Relaxed structures from a DFT study of the Mo vacancy at the 1/2⟨111⟩ screw dislocation in Mo (Im-3m)

They can include metastable forms and reference structures, such as a clean host or a free molecule. Learned potentials proposed many of the starting structures, and made any amorphous part.

The defect in the dipole's cell (Mo692), relaxed in PBEsol with the first 510 atoms held:
692
Lattice="26.8772 -24.396 1.3538 26.8772 24.396 -1.3538 0 0 8.1315" pbc="T T T"
Mo 27.551 21.079 -1.038
Mo 37.763 12.198 -0.619
Mo 14.741 12.197 -0.55
Mo 18.612 9.994 -0.378
Mo 33.944 9.976 -0.445
Mo 18.611 14.401 -0.379
Mo 33.944 14.419 -0.445
Mo 18.619 5.584 -0.28
Mo 22.465 7.778 -0.258
Mo 30.125 7.75 -0.296
Mo 26.304 9.98 -0.275
Mo 22.466 12.197 -0.3
Mo 30.128 12.197 -0.337
Mo 26.304 14.414 -0.275
Mo 22.464 16.616 -0.258
Mo 30.125 16.645 -0.294
Mo 30.104 3.303 -0.164
Mo 26.291 5.543 -0.197
Mo 26.291 18.851 -0.195
Mo 30.104 21.093 -0.162
Mo 18.591 1.157 -0.052
Mo 9.552 3.385 -0.087
Mo 22.445 3.35 -0.132
Mo 44.13 5.527 -0.096
Mo 26.25 1.105 -0.048
Mo 26.25 23.29 -0.046
Mo 40.315 3.336 0.076
Mo 9.573 7.785 0.066
Mo 33.864 -3.379 0.217
Mo 18.54 -3.298 0.217
Mo 37.721 -1.165 0.218
Mo 14.756 -1.093 0.219
Mo 40.31 7.77 0.152
Mo 46.767 -3.369 0.291
Mo 13.46 5.582 0.335
Mo 13.452 9.99 0.295
Mo 36.489 9.981 0.348
Mo 36.489 14.414 0.348
Mo 42.921 -1.168 0.367
Mo 4.481 -1.073 0.375
Mo 50.574 -1.123 0.409
Mo 36.49 5.544 0.408
Mo 14.707 -5.544 0.492
Mo 46.715 1.072 0.525
Mo 8.275 1.167 0.533
Mo 17.328 7.789 0.514
Mo 32.672 7.75 0.537
Mo 17.321 12.197 0.467
Mo 32.672 12.197 0.495
Mo 32.671 16.646 0.538
Mo 37.745 -9.991 0.606
Mo 37.737 -5.582 0.565
Mo 21.183 9.991 0.593
Mo 28.854 9.975 0.601
Mo 25.027 12.197 0.622
Mo 21.183 14.403 0.593
Mo 28.854 14.42 0.602
Mo 10.887 -7.77 0.749
Mo 36.44 1.092 0.681
Mo 13.476 1.164 0.683
Mo 32.656 3.297 0.683
Mo 17.332 3.379 0.684
Mo 28.844 5.531 0.683
Mo 21.181 5.573 0.682
Mo 25.023 7.767 0.661
Mo 25.022 16.627 0.661
Mo 21.18 18.821 0.681
Mo 28.843 18.864 0.685
Mo 41.624 -7.786 0.834
Mo 10.882 -3.336 0.824
Mo 28.804 1.088 0.845
Mo 24.998 3.333 0.777
Mo 42.866 3.307 0.773
Mo 8.274 5.585 0.841
Mo 24.997 21.062 0.779
Mo 24.946 -1.106 0.948
Mo 21.143 1.14 0.86
Mo 42.856 7.758 0.922
Mo 7.066 -5.528 0.996
Mo 41.644 -3.385 0.987
Mo 32.605 -1.158 0.952
Mo 17.288 -1.068 1.019
Mo 45.495 -5.585 1.072
Mo 39.037 1.108 1.125
Mo 12.16 3.405 1.129
Mo 39.036 5.555 1.128
Mo 12.16 7.783 1.13
Mo 39.037 9.986 1.128
Mo 49.321 -3.351 1.222
Mo 7.031 -1.067 1.238
Mo 17.254 -5.528 1.26
Mo 36.428 -3.385 1.264
Mo 45.468 -1.158 1.301
Mo 35.217 7.758 1.334
Mo 16.033 9.992 1.327
Mo 35.216 12.198 1.302
Mo 16.033 14.403 1.326
Mo 35.217 16.638 1.335
Mo 36.449 -7.785 1.418
Mo 13.438 -3.337 1.432
Mo 3.176 1.141 1.397
Mo 49.269 1.088 1.41
Mo 16.046 5.584 1.418
Mo 31.4 9.973 1.448
Mo 31.4 14.422 1.449
Mo 13.434 -12.198 1.52
Mo 13.433 -7.771 1.506
Mo 35.207 3.307 1.482
Mo 31.394 5.524 1.536
Mo 19.9 7.787 1.502
Mo 23.747 9.985 1.53
Mo 19.897 12.197 1.456
Mo 27.58 12.197 1.513
Mo 23.747 14.409 1.53
Mo 19.899 16.607 1.502
Mo 31.394 18.871 1.538
Mo 40.328 -9.991 1.648
Mo 41.633 1.091 1.572
Mo 10.846 1.166 1.581
Mo 45.417 3.297 1.571
Mo 6.988 3.379 1.576
Mo 19.891 3.368 1.649
Mo 23.737 5.558 1.61
Mo 27.576 7.757 1.552
Mo 27.576 16.637 1.553
Mo 23.736 18.836 1.611
Mo 40.336 -5.583 1.687
Mo 31.358 1.073 1.729
Mo 16.045 1.166 1.726
Mo 27.551 3.316 1.671
Mo 27.551 21.079 1.672
Mo 27.5 -23.273 1.845
Mo 9.613 -5.544 1.763
Mo 27.5 -1.123 1.845
Mo 23.697 1.122 1.766
Mo 41.583 5.543 1.848
Mo 44.204 -7.79 1.866
Mo 35.151 -1.167 1.885
Mo 19.838 -1.074 1.882
Mo 10.861 5.582 1.923
Mo 41.585 9.981 1.909
Mo 44.208 -3.379 2.035
Mo 5.78 -3.297 2.04
Mo 40.35 -1.167 2.029
Mo 9.564 -1.092 2.039
Mo 15.989 -3.308 2.129
Mo 37.763 7.77 2.105
Mo 37.763 12.198 2.091
Mo 35.15 -5.585 2.193
Mo 1.927 -1.089 2.201
Mo 48.02 -1.142 2.214
Mo 37.759 3.336 2.178
Mo 14.747 7.785 2.193
Mo 14.741 12.197 2.161
Mo 15.98 -7.759 2.277
Mo 51.823 1.105 2.303
Mo 5.729 1.157 2.31
Mo 14.768 3.384 2.347
Mo 18.612 9.994 2.332
Mo 33.944 9.976 2.265
Mo 18.611 14.401 2.332
Mo 33.944 14.419 2.266
Mo 44.165 1.067 2.373
Mo 33.943 5.527 2.351
Mo 18.619 5.584 2.431
Mo 30.125 7.75 2.415
Mo 26.304 9.98 2.436
Mo 22.466 12.197 2.411
Mo 30.128 12.197 2.373
Mo 26.304 14.414 2.436
Mo 30.125 16.645 2.417
Mo 39.037 -12.198 2.483
Mo 12.16 -9.986 2.483
Mo 39.036 -7.784 2.481
Mo 12.16 -5.555 2.483
Mo 39.037 -3.406 2.482
Mo 12.159 -1.109 2.486
Mo 30.104 3.303 2.546
Mo 26.291 5.543 2.514
Mo 22.465 7.778 2.452
Mo 22.464 16.616 2.452
Mo 26.291 18.851 2.515
Mo 30.104 21.093 2.549
Mo 33.908 1.067 2.592
Mo 9.552 3.385 2.624
Mo 22.445 3.35 2.579
Mo 44.13 5.527 2.615
Mo 26.25 1.105 2.663
Mo 18.591 1.157 2.659
Mo 26.25 23.29 2.665
Mo 42.922 -5.586 2.769
Mo 8.331 -3.307 2.838
Mo 22.392 -1.089 2.766
Mo 30.053 -1.141 2.751
Mo 40.315 3.336 2.786
Mo 9.573 7.785 2.777
Mo 33.864 -3.379 2.928
Mo 18.54 -3.298 2.928
Mo 37.721 -1.165 2.929
Mo 14.756 -1.093 2.93
Mo 40.31 7.77 2.862
Mo 46.767 -3.369 3.001
Mo 13.46 5.582 3.046
Mo 13.452 9.99 3.005
Mo 42.921 -1.168 3.078
Mo 4.481 -1.073 3.086
Mo 50.574 -1.123 3.12
Mo 36.49 5.544 3.118
Mo 36.489 9.981 3.058
Mo 36.489 14.414 3.059
Mo 14.707 -5.544 3.203
Mo 46.715 1.072 3.236
Mo 8.275 1.167 3.243
Mo 17.328 7.789 3.224
Mo 32.672 7.75 3.247
Mo 17.321 12.197 3.178
Mo 32.672 12.197 3.205
Mo 32.671 16.646 3.249
Mo 37.745 -14.406 3.317
Mo 14.708 -9.982 3.263
Mo 37.745 -9.991 3.316
Mo 37.737 -5.582 3.276
Mo 21.183 9.991 3.303
Mo 28.854 9.975 3.312
Mo 25.027 12.197 3.332
Mo 21.183 14.403 3.303
Mo 28.854 14.42 3.313
Mo 36.441 1.092 3.392
Mo 13.476 1.164 3.394
Mo 32.656 3.297 3.394
Mo 17.332 3.379 3.394
Mo 28.844 5.531 3.393
Mo 21.181 5.573 3.393
Mo 25.023 7.767 3.371
Mo 25.022 16.627 3.372
Mo 21.18 18.821 3.392
Mo 28.844 18.864 3.396
Mo 10.887 -7.77 3.459
Mo 41.624 -7.786 3.545
Mo 10.882 -3.336 3.535
Mo 24.998 3.333 3.488
Mo 42.866 3.307 3.483
Mo 24.997 21.062 3.489
Mo 21.143 1.14 3.571
Mo 28.804 1.088 3.556
Mo 8.274 5.585 3.552
Mo 42.856 7.758 3.633
Mo 7.066 -5.528 3.707
Mo 41.644 -3.385 3.697
Mo 32.605 -1.158 3.663
Mo 17.288 -1.068 3.73
Mo 24.946 -1.106 3.658
Mo 45.495 -5.585 3.782
Mo 39.037 1.108 3.835
Mo 12.16 3.405 3.839
Mo 39.036 5.555 3.839
Mo 12.16 7.783 3.84
Mo 39.037 9.986 3.839
Mo 49.321 -3.351 3.932
Mo 7.031 -1.067 3.949
Mo 17.254 -5.528 3.97
Mo 36.429 -3.385 3.975
Mo 45.468 -1.158 4.011
Mo 35.217 7.758 4.045
Mo 16.033 9.992 4.037
Mo 35.216 12.198 4.013
Mo 16.033 14.403 4.036
Mo 35.217 16.638 4.045
Mo 36.449 -7.785 4.129
Mo 13.438 -3.337 4.143
Mo 3.176 1.141 4.108
Mo 49.269 1.088 4.12
Mo 16.046 5.584 4.129
Mo 13.434 -12.198 4.23
Mo 13.433 -7.771 4.217
Mo 35.207 3.307 4.193
Mo 31.394 5.524 4.246
Mo 19.9 7.787 4.213
Mo 23.747 9.985 4.24
Mo 31.4 9.973 4.158
Mo 19.897 12.197 4.166
Mo 27.58 12.197 4.223
Mo 23.747 14.409 4.24
Mo 31.4 14.422 4.159
Mo 19.899 16.607 4.212
Mo 31.394 18.871 4.248
Mo 41.633 1.091 4.283
Mo 10.846 1.166 4.292
Mo 45.417 3.297 4.281
Mo 6.988 3.379 4.286
Mo 23.737 5.558 4.321
Mo 27.576 7.757 4.262
Mo 27.576 16.637 4.264
Mo 23.736 18.836 4.321
Mo 40.328 -9.991 4.359
Mo 40.336 -5.583 4.398
Mo 31.358 1.073 4.439
Mo 16.045 1.166 4.437
Mo 27.551 3.316 4.381
Mo 19.891 3.368 4.359
Mo 27.551 21.079 4.383
Mo 9.613 -5.544 4.473
Mo 23.697 1.122 4.476
Mo 27.5 -23.273 4.556
Mo 44.204 -7.79 4.576
Mo 35.151 -1.167 4.596
Mo 19.838 -1.074 4.593
Mo 27.5 -1.123 4.556
Mo 41.583 5.543 4.558
Mo 10.861 5.582 4.634
Mo 41.585 9.981 4.619
Mo 44.209 -3.379 4.746
Mo 40.351 -1.167 4.739
Mo 9.564 -1.092 4.749
Mo 5.78 -3.298 4.751
Mo 15.989 -3.308 4.839
Mo 37.763 7.77 4.815
Mo 37.763 12.198 4.802
Mo 35.15 -5.585 4.903
Mo 1.927 -1.089 4.911
Mo 48.02 -1.142 4.924
Mo 37.759 3.336 4.889
Mo 14.747 7.785 4.903
Mo 14.741 12.197 4.871
Mo 15.98 -7.759 4.987
Mo 51.823 1.105 5.013
Mo 5.729 1.157 5.021
Mo 18.612 9.994 5.043
Mo 33.944 9.976 4.976
Mo 18.611 14.401 5.042
Mo 33.944 14.419 4.976
Mo 44.165 1.067 5.083
Mo 14.768 3.384 5.058
Mo 33.943 5.527 5.062
Mo 18.619 5.584 5.141
Mo 30.125 7.75 5.125
Mo 26.304 9.98 5.146
Mo 22.466 12.197 5.121
Mo 30.128 12.197 5.084
Mo 26.304 14.414 5.146
Mo 30.125 16.645 5.127
Mo 39.037 -12.198 5.193
Mo 12.16 -9.986 5.193
Mo 39.036 -7.784 5.192
Mo 12.16 -5.555 5.193
Mo 39.037 -3.406 5.193
Mo 12.159 -1.109 5.196
Mo 26.291 5.543 5.224
Mo 22.465 7.778 5.163
Mo 22.464 16.616 5.163
Mo 26.291 18.851 5.226
Mo 33.908 1.067 5.302
Mo 30.104 3.303 5.257
Mo 9.552 3.385 5.334
Mo 22.445 3.35 5.289
Mo 44.13 5.527 5.325
Mo 30.104 21.093 5.259
Mo 26.25 1.105 5.373
Mo 18.591 1.157 5.369
Mo 26.25 23.29 5.375
Mo 42.922 -5.586 5.48
Mo 8.331 -3.307 5.549
Mo 22.392 -1.089 5.476
Mo 30.053 -1.141 5.462
Mo 40.315 3.336 5.497
Mo 9.573 7.785 5.487
Mo 33.864 -3.379 5.638
Mo 18.54 -3.298 5.638
Mo 37.721 -1.164 5.639
Mo 14.756 -1.093 5.64
Mo 40.31 7.77 5.573
Mo 46.767 -3.369 5.712
Mo 13.452 9.99 5.716
Mo 42.921 -1.168 5.788
Mo 4.481 -1.073 5.796
Mo 50.574 -1.123 5.83
Mo 36.49 5.544 5.829
Mo 13.46 5.582 5.756
Mo 36.489 9.981 5.769
Mo 36.489 14.414 5.769
Mo 14.707 -5.544 5.913
Mo 46.715 1.072 5.946
Mo 17.328 7.789 5.935
Mo 17.321 12.197 5.888
Mo 32.672 12.197 5.916
Mo 37.745 -14.406 6.027
Mo 14.708 -9.982 5.973
Mo 37.745 -9.991 6.027
Mo 37.737 -5.582 5.986
Mo 8.275 1.167 5.954
Mo 32.672 7.75 5.958
Mo 21.183 9.991 6.014
Mo 28.854 9.975 6.022
Mo 25.027 12.197 6.043
Mo 21.183 14.403 6.014
Mo 28.854 14.42 6.024
Mo 32.671 16.646 5.96
Mo 36.44 1.092 6.102
Mo 13.476 1.164 6.105
Mo 32.656 3.297 6.104
Mo 17.332 3.379 6.105
Mo 28.844 5.531 6.104
Mo 21.181 5.573 6.103
Mo 25.023 7.767 6.082
Mo 25.022 16.627 6.083
Mo 21.18 18.821 6.103
Mo 28.844 18.864 6.107
Mo 10.887 -7.77 6.17
Mo 10.882 -3.336 6.245
Mo 24.998 3.333 6.198
Mo 42.866 3.307 6.194
Mo 24.997 21.062 6.2
Mo 41.624 -7.786 6.255
Mo 21.143 1.14 6.281
Mo 28.804 1.088 6.266
Mo 8.274 5.585 6.262
Mo 42.856 7.758 6.343
Mo 7.066 -5.528 6.417
Mo 41.644 -3.385 6.408
Mo 32.605 -1.158 6.374
Mo 17.288 -1.068 6.44
Mo 24.946 -1.106 6.369
Mo 45.495 -5.585 6.493
Mo 39.037 1.108 6.546
Mo 39.036 5.555 6.55
Mo 39.037 9.986 6.549
Mo 49.321 -3.351 6.643
Mo 12.16 3.405 6.55
Mo 12.16 7.783 6.551
Mo 17.254 -5.528 6.681
Mo 36.428 -3.385 6.685
Mo 45.468 -1.158 6.722
Mo 7.031 -1.067 6.659
Mo 16.033 9.992 6.748
Mo 35.216 12.198 6.724
Mo 16.033 14.403 6.747
Mo 36.449 -7.785 6.839
Mo 3.176 1.141 6.819
Mo 49.269 1.088 6.83
Mo 16.046 5.584 6.839
Mo 35.217 7.758 6.756
Mo 35.217 16.638 6.756
Mo 13.434 -12.198 6.941
Mo 13.433 -7.771 6.927
Mo 13.438 -3.337 6.854
Mo 35.207 3.307 6.903
Mo 19.9 7.787 6.924
Mo 31.4 9.973 6.869
Mo 19.897 12.197 6.877
Mo 27.58 12.197 6.934
Mo 31.4 14.422 6.87
Mo 19.899 16.607 6.923
Mo 41.633 1.091 6.994
Mo 10.846 1.166 7.003
Mo 45.417 3.297 6.992
Mo 6.988 3.379 6.997
Mo 31.394 5.524 6.957
Mo 23.737 5.558 7.032
Mo 27.576 7.757 6.973
Mo 23.747 9.985 6.951
Mo 23.747 14.409 6.951
Mo 27.576 16.637 6.974
Mo 23.736 18.836 7.032
Mo 31.394 18.871 6.959
Mo 40.328 -9.991 7.069
Mo 40.336 -5.583 7.108
Mo 31.358 1.073 7.149
Mo 16.045 1.166 7.148
Mo 27.551 3.316 7.092
Mo 19.891 3.368 7.07
Mo 9.613 -5.544 7.184
Mo 23.697 1.122 7.187
Mo 27.5 -23.273 7.266
Mo 44.204 -7.79 7.287
Mo 35.152 -1.167 7.306
Mo 19.838 -1.074 7.304
Mo 27.5 -1.123 7.266
Mo 41.583 5.543 7.269
Mo 10.861 5.582 7.345
Mo 41.585 9.981 7.329
Mo 40.351 -1.167 7.449
Mo 44.209 -3.379 7.457
Mo 5.78 -3.297 7.462
Mo 15.989 -3.308 7.55
Mo 9.564 -1.092 7.46
Mo 37.763 7.77 7.526
Mo 35.15 -5.585 7.614
Mo 1.927 -1.089 7.622
Mo 48.02 -1.142 7.634
Mo 37.759 3.336 7.599
Mo 14.747 7.785 7.614
Mo 15.98 -7.759 7.698
Mo 51.823 1.105 7.724
Mo 5.729 1.157 7.732
Mo 44.165 1.067 7.793
Mo 14.768 3.384 7.769
Mo 33.943 5.527 7.772
Mo 39.037 -12.198 7.903
Mo 12.16 -9.986 7.904
Mo 39.036 -7.784 7.902
Mo 12.16 -5.555 7.904
Mo 39.037 -3.406 7.904
Mo 12.159 -1.109 7.907
Mo 33.908 1.067 8.012
Mo 42.922 -5.586 8.191
Mo 22.392 -1.089 8.187
Mo 30.053 -1.141 8.172
Mo 8.33 -3.307 8.26
Mo 37.745 -14.406 8.737
Mo 14.708 -9.982 8.684
Mo 4.429 3.369 0.609
Mo 46.682 5.527 0.72
Mo 28.751 -3.353 1.032
Mo 24.906 -18.847 1.095
Mo 24.906 -5.549 1.097
Mo 21.093 -3.307 1.066
Mo 32.577 -18.81 1.181
Mo 21.076 -16.643 1.194
Mo 28.72 -16.597 1.166
Mo 24.908 -14.388 1.187
Mo 21.095 -12.198 1.243
Mo 28.696 -12.198 1.214
Mo 24.908 -10.008 1.187
Mo 21.076 -7.754 1.196
Mo 28.72 -7.8 1.166
Mo 32.576 -5.586 1.18
Mo 17.255 -14.419 1.344
Mo 32.579 -14.4 1.278
Mo 17.255 -9.978 1.345
Mo 32.579 -9.997 1.278
Mo 36.452 -12.198 1.451
Mo 23.646 -21.077 1.939
Mo 23.646 -3.32 1.941
Mo 27.458 -18.827 2.001
Mo 27.457 -5.569 2.002
Mo 31.305 -3.369 1.962
Mo 23.625 -16.632 2.054
Mo 31.289 -16.601 2.11
Mo 27.434 -14.386 2.086
Mo 23.645 -12.198 2.105
Mo 27.434 -10.01 2.087
Mo 23.624 -7.764 2.055
Mo 31.289 -7.795 2.109
Mo 19.805 -5.528 2.076
Mo 19.807 -14.42 2.162
Mo 31.292 -12.198 2.152
Mo 19.807 -9.977 2.163
Mo 35.161 -14.403 2.286
Mo 15.983 -12.198 2.309
Mo 35.16 -9.994 2.285
Mo 47.97 3.303 2.419
Mo 26.199 -21.06 2.832
Mo 26.198 -3.336 2.834
Mo 22.357 -18.858 2.93
Mo 30.012 -18.815 2.925
Mo 26.174 -16.611 2.949
Mo 26.174 -7.784 2.95
Mo 30.011 -5.581 2.925
Mo 22.357 -5.539 2.932
Mo 22.357 -14.413 3.008
Mo 29.999 -14.396 3.018
Mo 22.357 -9.984 3.009
Mo 29.999 -10 3.018
Mo 18.528 -16.645 3.072
Mo 33.867 -16.605 3.098
Mo 18.534 -12.198 3.111
Mo 33.867 -12.198 3.146
Mo 18.528 -7.752 3.074
Mo 33.866 -7.791 3.096
Mo 4.428 3.371 3.319
Mo 46.681 5.526 3.43
Mo 28.752 -21.043 3.742
Mo 28.751 -3.353 3.741
Mo 24.908 -18.842 3.806
Mo 24.907 -5.554 3.807
Mo 21.093 -3.305 3.775
Mo 32.576 -18.809 3.891
Mo 21.079 -16.639 3.903
Mo 28.728 -16.61 3.872
Mo 24.905 -14.393 3.878
Mo 28.704 -12.198 3.906
Mo 24.905 -10.003 3.879
Mo 21.079 -7.758 3.905
Mo 28.728 -7.786 3.872
Mo 32.575 -5.587 3.889
Mo 32.576 -14.399 3.988
Mo 21.078 -12.198 3.951
Mo 32.575 -9.997 3.988
Mo 17.256 -14.419 4.054
Mo 17.256 -9.978 4.054
Mo 36.455 -12.198 4.161
Mo 23.646 -21.078 4.649
Mo 27.459 -18.831 4.711
Mo 27.459 -5.565 4.711
Mo 31.304 -3.372 4.672
Mo 23.646 -3.319 4.651
Mo 23.632 -16.618 4.762
Mo 31.292 -16.604 4.819
Mo 27.432 -14.381 4.778
Mo 23.648 -12.198 4.795
Mo 27.432 -10.015 4.778
Mo 23.632 -7.779 4.763
Mo 31.292 -7.791 4.819
Mo 19.804 -5.527 4.786
Mo 19.802 -14.421 4.872
Mo 31.277 -12.198 4.857
Mo 19.802 -9.976 4.873
Mo 35.161 -14.403 4.995
Mo 15.985 -12.198 5.018
Mo 35.161 -9.994 4.995
Mo 47.971 3.305 5.129
Mo 26.199 -21.058 5.543
Mo 26.198 -3.338 5.545
Mo 22.354 -18.863 5.638
Mo 30.014 -18.818 5.638
Mo 30.013 -5.578 5.638
Mo 22.354 -5.534 5.64
Mo 26.177 -16.621 5.66
Mo 22.347 -14.415 5.72
Mo 30.005 -14.404 5.729
Mo 26.169 -12.198 5.702
Mo 22.347 -9.981 5.721
Mo 30.006 -9.992 5.729
Mo 26.177 -7.774 5.661
Mo 18.529 -16.645 5.783
Mo 33.865 -16.604 5.809
Mo 18.53 -12.198 5.825
Mo 18.529 -7.753 5.785
Mo 33.865 -7.793 5.808
Mo 33.872 -12.198 5.855
Mo 4.428 3.371 6.03
Mo 46.68 5.526 6.141
Mo 28.752 -21.044 6.452
Mo 24.903 -18.844 6.513
Mo 24.903 -5.552 6.515
Mo 28.75 -3.352 6.452
Mo 21.094 -3.307 6.486
Mo 32.578 -18.81 6.601
Mo 21.079 -16.643 6.612
Mo 28.725 -16.604 6.58
Mo 24.896 -14.409 6.589
Mo 28.723 -12.198 6.615
Mo 24.896 -9.987 6.589
Mo 21.079 -7.753 6.614
Mo 28.724 -7.793 6.58
Mo 32.577 -5.586 6.6
Mo 32.578 -14.396 6.696
Mo 21.084 -12.198 6.659
Mo 32.578 -10 6.696
Mo 17.255 -14.42 6.764
Mo 17.255 -9.977 6.765
Mo 36.453 -12.198 6.871
Mo 23.646 -21.079 7.361
Mo 27.462 -18.828 7.424
Mo 27.462 -5.568 7.425
Mo 31.304 -3.372 7.383
Mo 23.646 -3.318 7.363
Mo 23.628 -16.626 7.478
Mo 31.288 -16.606 7.533
Mo 27.445 -14.404 7.508
Mo 23.624 -12.198 7.526
Mo 27.445 -9.992 7.508
Mo 23.628 -7.77 7.479
Mo 31.288 -7.79 7.532
Mo 19.803 -5.527 7.497
Mo 19.803 -14.417 7.586
Mo 31.284 -12.198 7.575
Mo 19.803 -9.98 7.587
Mo 35.162 -14.404 7.707
Mo 15.985 -12.198 7.729
Mo 35.162 -9.993 7.706
Mo 47.971 3.305 7.841
Mo 26.199 -21.058 8.253
Mo 22.355 -18.861 8.348
Mo 30.015 -18.819 8.348
Mo 30.014 -5.577 8.348
Mo 26.198 -3.338 8.254
Mo 26.17 -16.621 8.368
Mo 22.35 -14.42 8.428
Mo 30.008 -14.398 8.438
Mo 26.169 -12.198 8.406
Mo 22.35 -9.976 8.429
Mo 30.008 -9.998 8.438
Mo 26.17 -7.774 8.369
Mo 22.355 -5.535 8.35
Mo 18.529 -16.644 8.493
Mo 33.865 -16.604 8.519
Mo 18.529 -12.198 8.535
Mo 18.529 -7.753 8.495
Mo 33.864 -7.792 8.517
Mo 33.871 -12.198 8.565
Mo 28.752 -21.043 9.164
